Relaxed point defects in RbGaGe4Se10 (P-1)

Each is one defect in a periodic cell, named by the atoms that it adds and removes. Nearby atoms may have rearranged, and its site needn't be the most stable one. Unless it was free, the lattice is the bulk crystal's, which may come from another functional.

One Se vacancy (Ga4Ge16Rb4Se39, charge +2), loosely relaxed in r2SCAN+rVV10:
63
Lattice="9.9433 7.4817 0.1111 -10.041 7.5796 0.4725 -0.2723 0.4413 13.0238" pbc="T T T"
Ge 0.665 8.859 0.485
Ge 3.963 9.947 0.541
Ge -5.913 10.42 0.6
Se 3.805 5.071 0.971
Se 3.682 12.199 1.237
Se -8.728 6.939 1.251
Se 7.622 6.101 1.513
Se 0.932 6.738 1.551
Se 0.687 3.039 1.681
Se -2.607 5.527 1.765
Se 0.523 10.569 2.108
Se -5.856 8.818 2.28
Se 3.957 8.527 2.397
Rb -2.526 2.044 2.735
Rb -2.411 8.857 2.977
Ga 2.365 2.111 3.188
Ga 2.123 9.572 3.618
Se 2.808 4.038 4.536
Se 1.334 7.687 4.919
Se -8.138 7.738 4.977
Se 2.711 11.391 5.135
Se -2.608 5.754 5.353
Se 7.763 6.333 5.639
Se -0.704 2.45 5.834
Se -4.414 9.122 5.909
Se 4.966 9.169 5.888
Se -1.017 10.205 6.043
Ge 1.432 3.417 6.347
Ge 5.784 7.094 6.43
Ge 2.898 8.018 6.615
Ge -6.529 8.222 6.626
Ge 1.157 10.839 6.814
Ge -1.536 4.375 6.967
Ge -3.573 7.175 7.003
Se 4.01 6.001 7.425
Ge -1.692 11.968 7.466
Se 0.606 5.256 7.625
Se -5.693 6.276 7.704
Se 0.459 12.635 8.224
Se -7.4 9.621 8.335
Se 2.062 9.299 8.398
Se -1.964 7.656 8.644
Se -3.011 3.81 8.707
Se -3.473 11.371 8.873
Ga -2.592 5.789 10.01
Rb 2.133 6.386 10.734
Rb -7.759 6.738 10.811
Ga -3.059 12.634 10.829
Se 5.69 6.987 10.969
Se -4.362 6.827 11.311
Se 2.382 2.693 11.396
Se -1.181 1.42 11.501
Se -0.907 5 11.563
Se -0.884 12.572 11.771
Se 2.091 9.793 11.916
Se -1.562 8.769 12.266
Se 5.817 10.54 12.523
Ge 0.647 1.98 12.914
Se -3.889 11.14 12.858
Ge -4.424 5.335 13.097
Ge 5.664 5.85 13.058
Ge -1.201 6.617 13.231
Ge -1.082 14.423 13.25

One Se vacancy (Ga4Ge16Rb4Se39, charge -2), relaxed in r2SCAN+rVV10:
63
Lattice="9.9433 7.4817 0.1111 -10.041 7.5796 0.4725 -0.2723 0.4413 13.0238" pbc="T T T"
Ge 0.924 1.326 0.147
Ge 3.973 9.983 0.41
Ge -5.829 10.015 0.72
Se 3.76 4.692 0.926
Se 0.835 6.988 1.232
Se 3.642 12.21 1.232
Se 7.417 5.763 1.566
Se 0.77 3.022 1.759
Se -2.563 5.523 1.827
Se 0.991 14.249 1.773
Se 0.629 10.651 2.073
Se 4.066 8.548 2.249
Rb -2.493 1.944 2.568
Se -5.832 8.595 2.561
Rb -2.226 8.854 2.991
Ga 2.382 2.084 3.304
Ga 2.248 9.617 3.467
Se 2.812 4.018 4.673
Se 1.663 7.738 4.886
Se 2.846 11.488 4.944
Se -8.307 7.799 5.138
Se 7.286 5.837 5.167
Se -2.756 5.911 5.378
Se -0.832 2.612 5.723
Se 5.388 9.151 5.805
Se -0.833 10.124 6.039
Se -4.585 9.224 6.085
Ge 1.31 3.47 6.402
Ge 3.287 8.197 6.517
Ge 1.332 10.987 6.656
Ge 6.293 7.214 6.838
Ge -6.682 8.259 6.775
Ge -1.67 4.486 6.954
Ge -3.682 7.268 7.101
Ge -1.652 12.02 7.224
Se 0.479 5.344 7.62
Se 4.207 6.263 7.573
Se -5.785 6.301 7.78
Se 0.501 12.89 7.85
Se 2.378 9.554 8.246
Se 7.94 7.699 8.452
Se -7.67 9.617 8.459
Se -3.194 3.915 8.642
Se -2.05 7.681 8.724
Se -3.103 11.451 8.987
Ga -2.649 5.77 10.105
Ga -2.698 13.421 10.302
Rb 2.024 6.515 10.913
Rb 2.153 13.538 11.005
Se 5.529 6.819 11.11
Se -4.488 6.827 11.331
Se -0.968 5.04 11.594
Se 2.175 9.954 11.746
Se -1.261 1.357 11.838
Se -1.047 12.586 11.856
Se -7.645 9.773 12.07
Se 5.876 10.677 12.506
Se -3.931 10.71 12.799
Ge 5.627 5.4 12.957
Ge -1.503 7.076 12.977
Ge 0.042 9.575 13.135
Ge -4.407 5.423 13.217
Ge -1.194 14.282 13.471

One Se vacancy (Ga4Ge16Rb4Se39, charge +1, atomic moments summing to 0.6 μB), loosely relaxed in r2SCAN+rVV10:
63
Lattice="9.9433 7.4817 0.1111 -10.041 7.5796 0.4725 -0.2723 0.4413 13.0238" pbc="T T T"
Ge 0.666 8.804 0.494
Ge 3.972 9.879 0.538
Ge -5.874 10.505 0.621
Se 3.866 5.175 0.948
Se 3.639 12.143 1.177
Se -8.641 6.981 1.276
Se 7.702 6.1 1.532
Se 0.889 6.684 1.575
Se 0.642 3.053 1.701
Se -2.646 5.5 1.736
Se 0.541 10.521 2.093
Se -5.835 8.933 2.326
Se 3.984 8.503 2.419
Rb -2.379 8.826 3.019
Rb 7.36 9.463 2.962
Ga 2.346 2.184 3.214
Ga 2.162 9.584 3.639
Se 2.778 4.073 4.603
Se 1.417 7.735 4.974
Se -8.16 7.784 4.953
Se 2.695 11.491 5.005
Se -2.674 5.722 5.334
Se 7.221 5.952 5.309
Se -0.748 2.399 5.859
Se -4.44 9.137 5.933
Se 5.155 8.989 5.987
Se -0.952 10.139 6.054
Ge 1.37 3.42 6.381
Ge 3.031 8.093 6.649
Ge -6.565 8.241 6.621
Ge 1.202 10.944 6.731
Ge -1.619 4.329 6.962
Ge -3.618 7.162 6.982
Ge 5.963 6.998 7.06
Ge -1.722 12.037 7.244
Se 0.493 5.252 7.626
Se 3.804 6.029 7.558
Se -5.744 6.272 7.669
Se 0.408 12.844 7.959
Se 2.148 9.489 8.358
Se -7.451 9.609 8.353
Se -2.012 7.642 8.627
Se -3.112 3.789 8.699
Se -3.363 11.413 8.874
Ga -2.624 5.76 9.981
Rb 2.158 6.402 10.668
Rb -7.792 6.76 10.718
Ga -2.926 12.675 10.793
Se 5.806 7.013 10.965
Se -4.393 6.791 11.289
Se 2.412 2.748 11.429
Se -1.124 1.407 11.515
Se -0.913 4.995 11.522
Se -0.792 12.559 11.82
Se 2.1 9.703 11.919
Se -1.565 8.744 12.264
Se 5.827 10.5 12.516
Ge 0.683 2.011 12.937
Se -3.854 11.166 12.867
Ge 5.747 5.882 13.049
Ge -4.455 5.294 13.068
Ge -1.223 6.584 13.215
Ge -0.991 14.42 13.284

One Se vacancy (Ga4Ge16Rb4Se39, charge -1, atomic moments summing to 0.7 μB), relaxed in r2SCAN+rVV10:
63
Lattice="9.9433 7.4817 0.1111 -10.041 7.5796 0.4725 -0.2723 0.4413 13.0238" pbc="T T T"
Ge 0.924 1.336 0.14
Ge 3.923 9.998 0.396
Ge -5.823 10.02 0.726
Se 3.789 4.693 0.939
Se 3.638 12.238 1.197
Se 0.985 6.815 1.357
Se 7.447 5.758 1.582
Se -8.944 6.786 1.66
Se 0.745 3.02 1.76
Se -2.595 5.622 1.779
Se 0.547 10.521 2.059
Se 4.039 8.554 2.221
Se -5.884 8.575 2.548
Rb 7.444 9.355 2.666
Rb -2.415 9.016 3.089
Ga 2.351 2.08 3.313
Ga 2.221 9.573 3.487
Se 2.805 4.003 4.683
Se 1.673 7.711 4.914
Se 2.774 11.501 4.873
Se -8.35 7.794 5.136
Se 7.282 5.817 5.175
Se -2.753 5.901 5.365
Se -0.848 2.613 5.736
Se 5.415 9.138 5.792
Se -4.633 9.228 6.083
Se -0.841 10.105 6.063
Ge 1.302 3.451 6.411
Ge 3.314 8.202 6.521
Ge 1.321 10.988 6.643
Ge 6.311 7.204 6.844
Ge -6.719 8.236 6.772
Ge -1.663 4.499 6.958
Ge -3.714 7.266 7.06
Ge -1.654 12.01 7.236
Se 0.492 5.343 7.615
Se 4.218 6.267 7.581
Se -5.799 6.27 7.747
Se 0.5 12.885 7.847
Se 2.41 9.585 8.23
Se 7.957 7.695 8.455
Se -7.688 9.591 8.468
Se -3.154 3.949 8.694
Se -2.067 7.734 8.66
Se -3.104 11.455 9.005
Ga -2.668 5.877 10.061
Ga -2.664 13.415 10.315
Rb -7.788 6.195 10.848
Rb 2.158 6.429 10.768
Se 5.589 6.846 11.139
Se -4.428 6.966 11.347
Se -0.94 5.179 11.558
Se -1.265 1.351 11.836
Se 2.066 9.898 11.774
Se -1.004 12.568 11.869
Se -7.65 9.814 12.067
Se 5.811 10.712 12.438
Se -3.919 10.712 12.812
Ge 5.653 5.404 12.97
Ge -4.431 5.463 13.141
Ge -1.301 6.983 13.128
Ge 0.088 9.356 13.247
Ge -1.179 14.273 13.47

One Ga vacancy (Ga3Ge16Rb4Se40, charge -3), relaxed in r2SCAN+rVV10:
63
Lattice="9.9433 7.4817 0.1111 -10.041 7.5796 0.4725 -0.2723 0.4413 13.0238" pbc="T T T"
Ge 0.763 1.207 0.12
Ge 0.692 9.037 0.415
Ge 4.059 9.935 0.456
Ge -5.957 10.231 0.596
Se 3.671 4.799 1.03
Se -6.208 4.708 1.103
Se 1.018 6.866 1.402
Se 0.987 14.164 1.744
Se 0.561 2.87 1.786
Se -2.559 5.7 1.763
Se -2.632 13.181 2.073
Se 0.674 10.584 2.168
Se 4.028 8.48 2.273
Se -5.873 8.675 2.355
Rb -2.558 9.563 2.76
Rb 7.458 8.868 2.886
Ga 2.356 2.058 3.209
Ga 2.317 9.564 3.646
Se 2.858 4 4.544
Se 1.765 7.644 4.943
Se 2.755 11.521 4.957
Se -8.268 7.761 5.062
Se 7.259 5.852 5.177
Se -2.662 5.833 5.365
Se -0.74 2.579 5.731
Se 5.439 9.087 5.916
Se -4.544 9.162 5.922
Se -0.885 10.144 5.924
Ge 1.406 3.468 6.327
Ge 3.38 8.095 6.615
Ge -6.629 8.234 6.678
Ge 1.221 10.984 6.682
Ge -1.565 4.445 6.964
Ge 6.451 7.17 7.02
Ge -3.635 7.252 7.007
Ge -1.825 11.943 7.277
Se 0.593 5.339 7.565
Se 4.274 6.156 7.638
Se -5.735 6.304 7.74
Se 0.394 12.868 7.859
Se 2.312 9.506 8.233
Se -7.553 9.621 8.371
Se 8.003 7.603 8.561
Se -1.992 7.735 8.62
Se -3.012 3.883 8.742
Se -3.22 11.414 8.932
Ga -2.616 5.89 10.002
Rb 2.289 6.391 10.659
Rb -8.079 6.326 10.846
Se -4.438 6.875 11.296
Se -0.895 5.141 11.544
Se 5.354 7.528 11.502
Se 2.171 2.343 11.583
Se 2.132 9.903 11.822
Se 8.594 8.561 11.902
Se -1.09 12.325 11.881
Se -1.596 8.987 12.298
Se -4.249 11.164 12.435
Se 5.949 10.604 12.532
Ge 5.457 5.792 12.924
Ge -4.356 5.396 13.108
Ge -1.191 6.802 13.185
Ge -1.197 13.97 13.421

One Ga vacancy (Ga3Ge16Rb4Se40, charge -2, atomic moments summing to 0.6 μB), loosely relaxed in r2SCAN+rVV10:
63
Lattice="9.9433 7.4817 0.1111 -10.041 7.5796 0.4725 -0.2723 0.4413 13.0238" pbc="T T T"
Ge 0.796 1.26 0.097
Ge 0.698 9.041 0.396
Ge 4.066 9.968 0.427
Ge -5.96 10.237 0.586
Se -6.206 4.726 1.129
Se 3.672 4.781 1.075
Se 1.038 6.865 1.358
Se -8.895 6.744 1.612
Se 0.592 2.922 1.763
Se -2.57 5.737 1.769
Se 0.678 10.601 2.147
Se -2.618 13.216 2.094
Se 4.033 8.469 2.218
Se -5.912 8.65 2.324
Rb -2.58 9.567 2.749
Rb 7.458 8.998 2.862
Ga 2.352 2.062 3.192
Ga 2.338 9.563 3.575
Se 2.807 3.972 4.59
Se 1.696 7.685 4.918
Se 2.917 11.451 4.947
Se 7.218 5.781 5.13
Se -8.228 7.758 5.053
Se -2.639 5.836 5.349
Se -0.783 2.482 5.847
Se -4.514 9.193 5.945
Se -0.792 10.132 5.936
Se 5.423 9.014 5.985
Ge 1.379 3.405 6.375
Ge 3.294 8.093 6.599
Ge 1.341 10.971 6.639
Ge -6.606 8.248 6.677
Ge -1.596 4.425 6.967
Ge 6.257 6.982 6.96
Ge -3.617 7.257 6.988
Ge -1.636 12.009 7.176
Se 0.555 5.291 7.586
Se 4.087 6.088 7.582
Se -5.705 6.31 7.72
Se 0.54 12.906 7.758
Se 2.318 9.503 8.255
Se -7.526 9.59 8.41
Se -2.028 7.763 8.638
Se -3.056 3.902 8.731
Se 7.757 7.024 8.679
Se -2.991 11.578 8.962
Ga -2.656 5.903 10.019
Rb 2.234 6.361 10.722
Rb -7.998 6.331 10.92
Se -4.468 6.911 11.286
Se 2.187 2.387 11.541
Se -0.946 5.131 11.546
Se 5.3 7.599 11.576
Se 2.118 9.957 11.801
Se 8.598 8.611 11.93
Se -1.056 12.371 11.921
Se -1.612 8.986 12.295
Se -4.266 11.209 12.42
Se 5.958 10.688 12.515
Ge 5.446 5.826 12.957
Ge -4.376 5.454 13.119
Ge -1.2 6.803 13.185
Ge -1.176 14.023 13.455

One interstitial Se atom (Ga4Ge16Rb4Se41, charge -2), loosely relaxed in r2SCAN+rVV10:
65
Lattice="9.9433 7.4817 0.1111 -10.041 7.5796 0.4725 -0.2723 0.4413 13.0238" pbc="T T T"
Ge 0.86 1.038 0.279
Ge -0.94 6.19 0.447
Ge 1.124 8.56 0.467
Se 3.466 4.622 0.647
Se -6.392 4.864 0.919
Se 7.146 5.498 1.515
Se -2.869 5.691 1.794
Se 0.629 2.825 1.893
Se 0.62 10.478 1.918
Se 0.762 13.915 1.929
Se 4.044 8.679 2.114
Se 0.71 6.399 2.186
Se -5.911 8.586 2.395
Rb -2.568 1.987 2.593
Rb -2.435 9.177 2.735
Ga 2.442 2.082 3.303
Ga 2.28 9.74 3.448
Se -0.226 4.781 3.673
Se 3.155 3.914 4.687
Se 1.757 7.864 4.884
Se 2.829 11.626 4.857
Se 7.332 5.925 5.095
Se -8.142 7.806 5.193
Se -2.377 6 5.386
Se 5.513 9.265 5.795
Se -0.811 10.171 5.947
Se -0.572 2.552 5.957
Se -4.372 9.197 6
Ge 1.616 3.466 6.427
Ge 3.399 8.327 6.483
Ge 1.333 11.07 6.582
Ge 6.375 7.284 6.795
Ge -6.445 8.259 6.751
Ge -1.347 4.574 6.999
Ge -3.449 7.27 7.098
Ge -1.667 12.051 7.146
Se 4.271 6.353 7.493
Se 0.838 5.401 7.59
Se -5.587 6.29 7.738
Se 0.468 12.939 7.796
Se 2.453 9.703 8.18
Se 7.961 7.724 8.475
Se -7.349 9.628 8.482
Se -2.83 4.043 8.737
Se -1.846 7.846 8.767
Se -3.184 11.519 8.864
Ga -2.483 6 10.138
Ga -2.736 13.422 10.281
Rb 1.934 6.687 10.63
Rb -7.867 6.134 10.723
Se 5.454 6.859 11.025
Se -4.44 7.028 11.178
Se 2.161 10.067 11.595
Se -0.962 5.002 11.756
Se -1.135 12.463 11.813
Se -7.874 9.498 11.961
Se 8.509 8.632 12.134
Se -4.056 3.361 12.264
Se -1.339 8.709 12.364
Se -4.217 10.698 12.494
Ge 5.385 5.339 12.786
Ge -4.518 5.596 12.997
Ge 3.713 10.562 13.278
Ge -6.338 10.373 13.51
Ge -1.353 14.05 13.541

One interstitial Se atom (Ga4Ge16Rb4Se41, charge -1, atomic moments summing to 0.6 μB), loosely relaxed in r2SCAN+rVV10:
65
Lattice="9.9433 7.4817 0.1111 -10.041 7.5796 0.4725 -0.2723 0.4413 13.0238" pbc="T T T"
Ge 0.821 1.016 0.294
Ge -0.938 6.137 0.398
Ge -6.052 9.911 0.508
Ge 0.966 8.708 0.584
Se 3.517 4.599 0.67
Se -6.387 4.887 0.894
Se -2.835 5.65 1.776
Se 0.684 2.796 1.869
Se 0.826 6.385 2.026
Se 0.59 10.592 2.017
Se -2.882 13.027 1.994
Se 0.762 13.927 1.955
Se 4.009 8.696 2.171
Se -5.891 8.536 2.392
Rb 7.393 9.403 2.682
Rb -2.483 9.213 2.769
Ga 2.488 2.056 3.308
Ga 2.283 9.789 3.517
Se -0.15 4.921 3.654
Se 3.193 3.911 4.667
Se 1.744 7.873 4.882
Se 2.82 11.65 4.931
Se 7.3 5.922 5.09
Se -8.127 7.803 5.204
Se -2.409 6.038 5.37
Se -0.551 2.626 5.811
Se 5.487 9.275 5.811
Se -0.835 10.178 5.948
Se -4.368 9.231 6.015
Ge 1.639 3.481 6.4
Ge 3.38 8.327 6.499
Ge 1.296 11.068 6.628
Ge 6.354 7.287 6.791
Ge -6.434 8.269 6.763
Ge -1.341 4.596 6.947
Ge -3.438 7.307 7.095
Ge -1.703 12.053 7.146
Se 0.84 5.414 7.548
Se 4.253 6.348 7.492
Se -5.552 6.301 7.735
Se 0.425 12.945 7.814
Se 2.402 9.669 8.209
Se 7.955 7.727 8.458
Se -7.368 9.641 8.477
Se -2.807 4.023 8.686
Se -1.803 7.823 8.74
Se -3.212 11.518 8.871
Ga -2.476 5.973 10.089
Ga -2.731 13.422 10.265
Rb 2.013 6.542 10.601
Rb -7.837 6.151 10.68
Se 5.489 6.872 11.043
Se -4.401 7.031 11.16
Se -0.956 4.971 11.709
Se 2.11 9.922 11.732
Se -1.109 12.48 11.801
Se -7.926 9.516 12.016
Se -4.101 3.345 12.233
Se 8.469 8.635 12.189
Se -1.353 8.696 12.383
Se -4.237 10.674 12.455
Ge 5.415 5.316 12.771
Ge -4.506 5.588 12.971
Ge 3.71 10.562 13.333
Ge -1.357 14.03 13.552

One interstitial Rb atom (Ga4Ge16Rb5Se40, charge +1), relaxed in r2SCAN+rVV10:
65
Lattice="9.9433 7.4817 0.1111 -10.041 7.5796 0.4725 -0.2723 0.4413 13.0238" pbc="T T T"
Ge 0.562 1.15 0.21
Ge 0.819 9.063 0.397
Ge 4.044 10.376 0.424
Ge -6.202 9.825 0.564
Se 3.503 4.524 0.719
Se -6.142 5.106 1.172
Se 1.243 6.889 1.269
Se -2.388 5.827 1.717
Se 0.577 2.877 1.795
Se 0.773 14.082 1.831
Se -2.844 12.814 1.992
Se 4.067 8.846 2.179
Se 0.548 10.578 2.17
Se -6.068 8.46 2.449
Rb -2.603 2.215 2.64
Rb -2.62 9.197 2.858
Ga 2.143 1.818 3.298
Ga 2.322 9.763 3.606
Rb 4.659 5.963 3.765
Se 2.539 3.742 4.683
Se 1.858 7.802 4.934
Se 2.957 11.592 4.998
Se 7.733 6.129 5.202
Se -8.522 7.599 5.19
Se -2.856 5.758 5.31
Se -1.012 2.458 5.819
Se 5.564 9.271 5.839
Se -4.786 9.082 5.959
Se -0.689 10.235 5.988
Ge 1.138 3.248 6.5
Ge 3.493 8.28 6.569
Ge 1.451 11.04 6.726
Ge -6.828 8.08 6.763
Ge 6.557 7.362 6.879
Ge -1.772 4.421 6.955
Ge -3.794 7.178 6.973
Ge -1.489 12.094 7.234
Se 4.455 6.266 7.41
Se 0.412 5.252 7.541
Se -5.824 6.192 7.815
Se 0.637 12.841 8.052
Se 2.528 9.59 8.285
Se -2.071 7.752 8.473
Se -7.754 9.427 8.498
Se 8.033 7.753 8.652
Se -3.194 3.98 8.784
Se -3.112 11.507 8.821
Ga -2.631 5.986 9.987
Ga -2.705 13.368 10.292
Rb 2.075 6.61 10.462
Rb -7.787 6.344 10.936
Se 5.481 6.732 11.08
Se -4.326 7.188 11.277
Se 1.898 2.092 11.546
Se -0.9 5.129 11.475
Se 2.174 10.198 11.814
Se -1.054 12.471 11.82
Se -1.371 8.978 12.136
Se 8.194 8.609 12.231
Se -4.054 3.524 12.319
Se -4.398 10.497 12.465
Ge 5.399 5.151 12.779
Ge -4.314 5.76 13.109
Ge -1.014 6.822 13.09
Ge -1.394 14.015 13.545

One interstitial Ga atom (Ga5Ge16Rb4Se40, charge +3), loosely relaxed in r2SCAN+rVV10:
65
Lattice="9.9433 7.4817 0.1111 -10.041 7.5796 0.4725 -0.2723 0.4413 13.0238" pbc="T T T"
Ge 0.759 1.371 0.109
Ge 0.707 8.843 0.416
Ge 3.934 10.057 0.461
Ge -6.034 10.138 0.603
Se -6.281 4.838 1.039
Se 3.803 4.77 1.009
Se 1.035 6.685 1.375
Se -8.93 6.819 1.584
Se -2.614 5.595 1.704
Se 0.578 3.028 1.781
Se -2.563 13.121 2.032
Se 0.52 10.507 2.089
Se 3.97 8.556 2.289
Se -6.042 8.597 2.36
Rb -2.669 9.231 2.616
Rb 7.443 9.075 2.653
Ga 2.321 2.158 3.204
Ga 2.187 9.594 3.532
Se 2.97 4.083 4.546
Se 1.556 7.545 4.871
Se 2.774 11.409 5.018
Se 7.121 5.695 5.114
Se -8.297 7.932 5.183
Se -2.069 6.361 5.426
Se -0.639 2.673 5.731
Se -0.988 10.105 5.811
Se 5.219 9.047 5.942
Se -4.492 9.428 5.891
Ge 1.539 3.527 6.319
Ge 3.238 7.938 6.58
Ge 1.148 10.961 6.603
Ge -6.549 8.409 6.672
Ge 6.229 7.065 6.845
Ga -0.159 7.732 6.779
Ge -3.566 7.529 6.942
Ge -1.477 4.501 6.954
Ge -1.872 11.94 7.249
Se 4.173 6.047 7.634
Se -5.552 6.412 7.552
Se 0.654 5.36 7.762
Se 0.31 12.783 7.832
Se 1.759 9.101 8.122
Se 7.961 7.556 8.349
Se -7.42 9.767 8.429
Se -3.125 4.057 8.518
Se -1.9 7.917 8.669
Se -3.308 11.409 9.027
Ga -2.593 5.888 10.007
Ga -2.7 13.368 10.348
Rb -7.895 6.541 10.823
Rb 2.241 6.302 10.932
Se 5.637 6.955 11.145
Se -4.399 6.948 11.203
Se 2.12 2.445 11.514
Se -0.949 5 11.49
Se 2.085 9.866 11.832
Se -0.977 12.518 11.806
Se 8.499 8.748 11.989
Se -1.542 8.811 12.234
Se 5.769 10.666 12.417
Se -4.233 10.806 12.514
Ge 5.608 5.436 12.922
Ge -4.429 5.442 13.026
Ge -1.199 6.647 13.171
Ge -1.182 14.192 13.457

One interstitial Ga atom (Ga5Ge16Rb4Se40, charge +1), relaxed in r2SCAN+rVV10:
65
Lattice="9.9433 7.4817 0.1111 -10.041 7.5796 0.4725 -0.2723 0.4413 13.0238" pbc="T T T"
Ge 0.704 1.134 0.197
Ge 0.869 9.025 0.342
Ge 4.127 10.235 0.543
Ge -6.076 9.881 0.553
Se 3.645 4.538 0.828
Se -6.098 5.005 1.17
Se 1.312 6.834 1.231
Se 0.573 2.834 1.842
Se -2.354 5.778 1.759
Se 0.872 14.069 1.824
Se -2.7 12.86 2.006
Se 0.577 10.574 2.069
Se 4.079 8.709 2.31
Se -5.995 8.461 2.403
Rb -2.591 9.24 2.739
Rb 7.521 8.754 2.862
Ga 2.359 2.003 3.261
Ga 2.271 9.715 3.561
Ga 0.594 5.459 3.853
Se 2.937 3.988 4.575
Se 1.523 7.864 4.925
Se 2.678 11.575 5.008
Se 7.057 5.84 5.124
Se -8.179 7.795 5.245
Se -2.517 5.872 5.307
Se -0.606 2.536 5.83
Se -4.369 9.208 5.907
Se 5.248 9.195 5.912
Se -1.031 10.171 5.896
Ge 1.535 3.431 6.454
Ge 3.184 8.208 6.617
Ge -6.428 8.278 6.736
Ge 1.093 10.997 6.654
Ge 6.161 7.207 6.849
Ge -1.462 4.48 6.936
Ge -3.444 7.29 6.981
Ge -1.87 12.009 7.161
Se 0.696 5.393 7.521
Se 4.074 6.225 7.566
Se -5.522 6.327 7.73
Se 0.264 12.883 7.841
Se 2.1 9.535 8.258
Se 7.803 7.68 8.456
Se -7.262 9.713 8.453
Se -1.794 7.765 8.59
Se -2.924 3.97 8.698
Se -3.349 11.455 8.912
Ga -2.476 5.951 10.001
Ga -2.758 13.341 10.271
Rb 2.152 6.545 10.638
Rb -7.717 6.263 10.759
Se 5.562 6.822 11.155
Se -4.253 7.037 11.282
Se 2.031 2.114 11.542
Se -0.836 5.031 11.541
Se -0.995 12.486 11.721
Se 2.315 10.088 11.843
Se 8.38 8.598 12.146
Se -1.313 8.882 12.107
Se -3.953 3.365 12.456
Se -4.278 10.584 12.46
Ge 5.499 5.222 12.84
Ge -4.25 5.624 13.14
Ge -0.993 6.748 13.126
Ge -1.279 13.997 13.493

One interstitial Ga atom (Ga5Ge16Rb4Se40, charge +2, atomic moments summing to 0.7 μB), relaxed in r2SCAN+rVV10:
65
Lattice="9.9433 7.4817 0.1111 -10.041 7.5796 0.4725 -0.2723 0.4413 13.0238" pbc="T T T"
Ge 0.776 1.365 0.108
Ge 0.726 8.839 0.391
Ge 3.965 10.034 0.429
Ge -6.014 10.129 0.617
Se 3.809 4.759 1.022
Se -6.28 4.796 1.063
Se 1.051 6.685 1.362
Se -8.91 6.804 1.565
Se -2.596 5.596 1.724
Se 0.597 3.005 1.791
Se -2.546 13.129 2.036
Se 0.542 10.486 2.068
Se 3.997 8.539 2.24
Se -6.022 8.586 2.369
Rb 7.445 9.082 2.71
Rb -2.638 9.204 2.666
Ga 2.322 2.112 3.236
Ga 2.226 9.579 3.517
Se 2.925 4.026 4.595
Se 1.67 7.549 4.803
Se 2.729 11.441 4.963
Se 7.139 5.829 5.116
Se -8.309 7.848 5.141
Se -2.198 6.27 5.421
Se -0.707 2.664 5.731
Se -1.048 10.177 5.808
Se 5.244 9.144 5.938
Se -4.542 9.36 5.92
Ge 1.484 3.452 6.359
Ge 3.247 8.018 6.549
Ge 1.126 10.962 6.581
Ge -6.59 8.31 6.668
Ga -0.176 7.741 6.774
Ge 6.236 7.17 6.862
Ge -1.485 4.518 6.965
Ge -3.603 7.468 6.978
Ge -1.842 12.029 7.209
Se 4.185 6.13 7.614
Se -5.599 6.328 7.568
Se 0.686 5.305 7.753
Se 0.354 12.817 7.817
Se 1.861 9.218 8.122
Se 7.946 7.647 8.398
Se -7.482 9.642 8.433
Se -3.105 4.043 8.565
Se -2.041 7.934 8.738
Se -3.283 11.471 8.977
Ga -2.629 5.91 10.013
Ga -2.7 13.405 10.324
Rb -7.878 6.512 10.788
Rb 2.236 6.294 10.889
Se 5.631 6.953 11.162
Se -4.419 6.955 11.262
Se 2.144 2.436 11.518
Se -0.962 5.01 11.487
Se 2.105 9.856 11.799
Se -0.983 12.531 11.784
Se 8.515 8.749 11.988
Se -1.529 8.801 12.219
Se 5.804 10.684 12.404
Se -4.212 10.808 12.527
Ge 5.615 5.436 12.936
Ge -4.43 5.441 13.057
Ge -1.19 6.642 13.172
Ge -1.172 14.188 13.448

One interstitial Ge atom (Ga4Ge17Rb4Se40, charge +4), relaxed in r2SCAN+rVV10:
65
Lattice="9.9433 7.4817 0.1111 -10.041 7.5796 0.4725 -0.2723 0.4413 13.0238" pbc="T T T"
Ge 0.795 1.328 0.13
Ge 0.724 8.87 0.4
Ge 3.972 10.042 0.441
Ge -6.019 10.119 0.679
Se 3.789 4.797 0.939
Se -6.166 4.765 1.231
Se 1.088 6.739 1.406
Se -8.874 6.743 1.532
Se 0.583 2.983 1.817
Se -2.49 5.546 1.766
Se -2.562 13.132 2.021
Se 0.536 10.539 2.062
Se 3.96 8.503 2.208
Rb 7.328 9.173 2.435
Se -5.999 8.611 2.518
Rb -2.509 9.046 2.847
Ga 2.254 2.088 3.252
Ga 2.274 9.67 3.481
Se 2.829 3.868 4.783
Se 2.925 11.619 4.824
Se 1.65 7.927 5.046
Se -8.458 7.575 5.058
Se -2.888 5.698 5.308
Se 7.881 6.388 5.273
Se -0.944 2.553 5.531
Se 5.435 9.468 5.751
Se -0.714 10.252 5.996
Se -4.785 9.059 6.155
Ge 1.188 3.441 6.349
Ge 3.396 8.407 6.538
Ge 9.804 7.699 6.61
Ge 1.47 11.076 6.587
Ge 6.373 7.572 6.797
Ge -6.747 7.922 6.786
Ge -1.848 4.402 7.005
Ge -3.778 7.067 7.047
Ge -1.566 12.054 7.241
Se 4.417 6.421 7.426
Se 0.331 5.242 7.594
Se -5.824 6.024 7.836
Se 0.571 12.932 8.049
Se -8.247 9.11 8.312
Se 2.502 9.771 8.28
Se -2.032 7.547 8.539
Se 8.085 7.917 8.528
Se -3.304 3.853 8.766
Se -3.205 11.627 8.809
Ga -2.661 5.805 10.106
Ga -2.637 13.412 10.338
Rb 2.123 6.44 10.739
Se 5.615 6.895 11.068
Rb -7.719 6.341 11.154
Se -4.347 6.98 11.37
Se -0.921 4.954 11.529
Se 2.18 2.378 11.566
Se 2.091 9.946 11.815
Se -0.966 12.52 11.776
Se 8.495 8.764 12.056
Se -1.485 8.758 12.182
Se 5.77 10.721 12.348
Se -4.172 10.712 12.652
Ge 5.635 5.39 12.911
Ge -4.367 5.444 13.138
Ge -1.119 6.628 13.186
Ge -1.174 14.18 13.458
